Relaxed structures: Pmn21 Cu2HgSiS4(110) on R-3m CuInO2(01-12)

1 cell of Cu2HgSiS4(110) on 3 of CuInO2(01-12), with [001] along [01-1-1]; the film is strained by −0.4% and −2.5% in the plane and +1.5% along its normal. The learned potential PET-MAD placed the film on the substrate, for up to three pairs of terminations. DFT then relaxed up to 6 Å on each side of the interface, with the rest of the substrate held and the rest of the film rigid, and the same atoms of each slab alone.

The interface (47 Cu, 10 Hg, 27 In, 54 O, 40 S and 10 Si atoms), relaxed in r2SCAN+rVV10:
188
Lattice="0 6.0915 0 -9.8979 0 0 0 0 61.44" pbc="T T F"
O -6.599 0.641 6.621
O -3.299 0.641 6.621
O 0 0.641 6.621
In -8.248 1.771 7.222
In -4.949 1.771 7.222
In -1.65 1.771 7.222
Cu -6.598 5.005 7.218
Cu -3.299 5.005 7.218
Cu 0 5.005 7.218
O -6.598 3.211 7.645
O -3.299 3.211 7.645
O 0.001 3.211 7.645
O -8.248 1.597 9.37
O -4.949 1.597 9.37
O -1.65 1.597 9.37
In -6.599 2.924 9.833
In -3.3 2.924 9.833
In 0 2.924 9.833
Cu -8.246 5.954 9.933
Cu -4.947 5.954 9.933
Cu -1.647 5.954 9.933
O -8.248 4.205 10.428
O -4.949 4.205 10.428
O -1.65 4.205 10.428
O -6.599 2.47 11.98
O -3.299 2.47 11.98
O 0 2.47 11.98
Cu -6.599 0.731 12.553
Cu -3.299 0.731 12.553
Cu 0 0.731 12.553
In -8.248 3.776 12.553
In -4.949 3.776 12.553
In -1.65 3.776 12.553
O -6.599 5.083 13.126
O -3.299 5.083 13.126
O 0 5.083 13.126
O -8.248 3.364 14.694
O -4.949 3.364 14.694
O -1.65 3.364 14.694
Cu -8.248 1.624 15.267
Cu -4.949 1.624 15.267
Cu -1.65 1.624 15.267
In -6.599 4.67 15.267
In -3.299 4.67 15.267
In 0 4.67 15.267
O -8.248 5.976 15.84
O -4.949 5.976 15.84
O -1.65 5.976 15.84
O -6.599 4.257 17.408
O -3.299 4.257 17.408
O 0 4.257 17.408
Cu -6.599 2.518 17.981
Cu -3.299 2.518 17.981
Cu 0 2.518 17.981
In -8.248 5.563 17.981
In -4.949 5.563 17.981
In -1.65 5.563 17.981
O -6.599 0.778 18.554
O -3.299 0.778 18.554
O 0 0.778 18.554
O -8.248 5.151 20.122
O -4.949 5.151 20.122
O -1.65 5.151 20.122
In -6.599 0.365 20.695
In -3.299 0.365 20.695
In 0 0.365 20.695
Cu -8.248 3.411 20.695
Cu -4.949 3.411 20.695
Cu -1.65 3.411 20.695
O -8.248 1.672 21.267
O -4.949 1.672 21.267
O -1.65 1.672 21.267
O -6.599 6.044 22.836
O -3.299 6.044 22.836
O 0 6.044 22.836
In -8.248 1.259 23.409
In -4.949 1.259 23.409
In -1.65 1.259 23.409
Cu -6.599 4.304 23.409
Cu -3.299 4.304 23.409
Cu 0 4.304 23.409
O -6.599 2.565 23.982
O -3.299 2.565 23.982
O 0 2.565 23.982
O -1.65 0.816 25.548
O -8.248 0.852 25.545
O -4.949 0.848 25.553
Cu -8.278 5.197 26.047
In -3.279 2.135 26.119
In -0.017 2.118 26.132
In -6.601 2.185 26.093
Cu -4.932 5.189 26.059
Cu -1.638 5.165 26.104
O -4.912 3.445 26.604
O -8.291 3.457 26.587
O -1.643 3.432 26.69
O -6.647 1.817 28.238
O -9.893 1.758 28.332
O -3.266 1.758 28.302
Cu -6.633 0.029 28.517
In -8.284 3.211 28.73
In -4.919 3.141 28.751
Cu -3.278 6.087 28.779
Cu -0.004 6.073 28.783
In -1.637 3.139 28.88
O -6.585 4.391 28.961
O -3.289 4.365 29.296
O -0.01 4.346 29.352
Hg -5.176 5.99 30.702
S -5.314 2.471 31.231
S -7.675 5.458 31.463
S -1.87 2.423 31.91
Cu -7.221 3.362 31.93
Cu -1.871 0.32 32.56
Si -3.764 3.112 32.559
S -3.766 5.253 32.687
S -8.476 2.178 33.27
Si -8.231 0.058 33.35
Cu -0.593 3.074 33.712
S -0.299 5.337 33.68
Cu -4.662 0.088 34.538
S -4.363 2.342 34.478
S -6.862 5.675 34.939
Hg -6.778 3.135 34.969
Hg -1.093 0.143 35.926
S -1.055 2.651 35.964
Cu -3.248 3.159 36.263
S -3.479 5.41 36.363
Cu -7.551 0.108 37.019
S -7.662 2.36 37.271
Si -9.622 3.156 37.578
S -9.497 5.273 37.738
S -4.216 2.227 38.089
Si -4.097 0.111 38.249
S -6.055 5.41 38.561
Cu -6.155 3.16 38.804
S -0.337 2.367 39.466
Cu -0.56 0.114 39.565
Hg -2.74 3.184 39.947
S -2.768 5.703 39.858
Hg -6.842 0.139 40.858
S -6.812 2.663 40.935
Cu -9.012 3.159 41.233
S -9.243 5.41 41.333
Cu -3.417 0.108 41.989
S -3.527 2.36 42.241
Si -5.488 3.156 42.548
S -5.363 5.273 42.708
S -0.082 2.227 43.059
Si -9.86 0.111 43.219
S -1.921 5.41 43.531
Cu -2.02 3.16 43.773
S -6.1 2.367 44.436
Cu -6.324 0.114 44.535
S -8.531 5.703 44.827
Hg -8.504 3.184 44.917
Hg -2.707 0.139 45.827
S -2.677 2.663 45.904
Cu -4.878 3.159 46.203
S -5.109 5.41 46.303
Cu -9.18 0.108 46.959
S -9.291 2.36 47.211
Si -1.354 3.156 47.518
S -1.228 5.273 47.678
S -5.846 2.227 48.028
Si -5.726 0.111 48.189
S -7.684 5.41 48.5
Cu -7.784 3.16 48.743
S -1.966 2.367 49.406
Cu -2.189 0.114 49.505
Hg -4.338 3.199 49.808
S -4.384 5.7 49.778
Hg -8.559 0.099 50.804
S -8.496 2.638 50.834
Cu -0.791 3.167 51.24
S -1.055 5.429 51.318
S -5.183 2.255 52.03
Cu -4.888 6.067 51.967
Si -7.099 3.089 52.407
S -6.92 5.203 52.563
Cu -3.646 3.474 53.024
S -1.779 2.268 53.088
Si -1.725 0.126 53.227
Cu -8.343 0.217 53.816
S -3.628 5.532 53.756
S -7.627 2.283 54.308
Hg -9.79 3.459 54.313
S -0.363 5.809 54.836

The strained slab of Pmn21 Cu2HgSiS4(110) alone (20 Cu, 10 Hg, 40 S and 10 Si atoms), relaxed in r2SCAN+rVV10:
80
Lattice="0 6.0915 0 -9.8979 0 0 0 0 38.4" pbc="T T F"
S -5.061 2.736 7.233
Hg -5.549 0.402 7.764
S -7.707 5.319 7.764
Cu -6.986 3.253 8.226
S -1.806 2.48 8.369
Si -3.721 3.151 8.867
S -3.676 5.296 8.991
Cu -1.813 0.405 9.055
S -8.389 2.152 9.504
Si -8.227 0.031 9.671
S -0.254 5.309 10.044
Cu -0.489 3.038 10.118
Cu -4.633 0.118 10.842
S -4.397 2.374 10.773
S -6.831 5.669 11.241
Hg -6.796 3.131 11.301
Hg -1.101 0.141 12.277
S -1.046 2.64 12.295
Cu -3.24 3.146 12.58
S -3.471 5.397 12.681
Cu -7.543 0.095 13.337
S -7.654 2.347 13.588
Si -9.614 3.143 13.896
S -9.489 5.26 14.056
S -4.208 2.213 14.406
Si -4.089 0.098 14.566
S -6.047 5.397 14.878
Cu -6.147 3.147 15.121
S -0.329 2.354 15.783
Cu -0.552 0.101 15.882
S -2.76 5.69 16.175
Hg -2.732 3.171 16.264
Hg -6.834 0.125 17.175
S -6.804 2.65 17.252
Cu -9.004 3.146 17.55
S -9.235 5.397 17.651
Cu -3.409 0.095 18.307
S -3.519 2.347 18.558
Si -5.48 3.143 18.865
S -5.355 5.26 19.025
S -0.074 2.213 19.376
Si -9.852 0.098 19.536
S -1.913 5.397 19.848
Cu -2.013 3.147 20.091
S -6.093 2.354 20.753
Cu -6.316 0.101 20.852
S -8.524 5.69 21.145
Hg -8.496 3.171 21.234
Hg -2.7 0.125 22.145
S -2.67 2.65 22.222
Cu -4.87 3.146 22.52
S -5.101 5.397 22.62
Cu -9.172 0.095 23.276
S -9.283 2.347 23.528
Si -1.346 3.143 23.835
S -1.22 5.26 23.995
S -5.838 2.213 24.346
Si -5.718 0.098 24.506
S -7.676 5.397 24.818
Cu -7.776 3.147 25.061
S -1.958 2.354 25.723
Cu -2.181 0.101 25.822
Hg -4.33 3.186 26.125
S -4.376 5.687 26.096
Hg -8.551 0.086 27.122
S -8.488 2.625 27.151
Cu -0.783 3.153 27.558
S -1.047 5.416 27.635
S -5.175 2.242 28.348
Cu -4.88 6.054 28.284
Si -7.091 3.075 28.724
S -6.912 5.189 28.88
Cu -3.639 3.46 29.341
S -1.771 2.255 29.405
Si -1.717 0.113 29.545
Cu -8.335 0.203 30.134
S -3.62 5.519 30.073
S -7.619 2.269 30.626
Hg -9.782 3.446 30.631
S -0.355 5.796 31.153
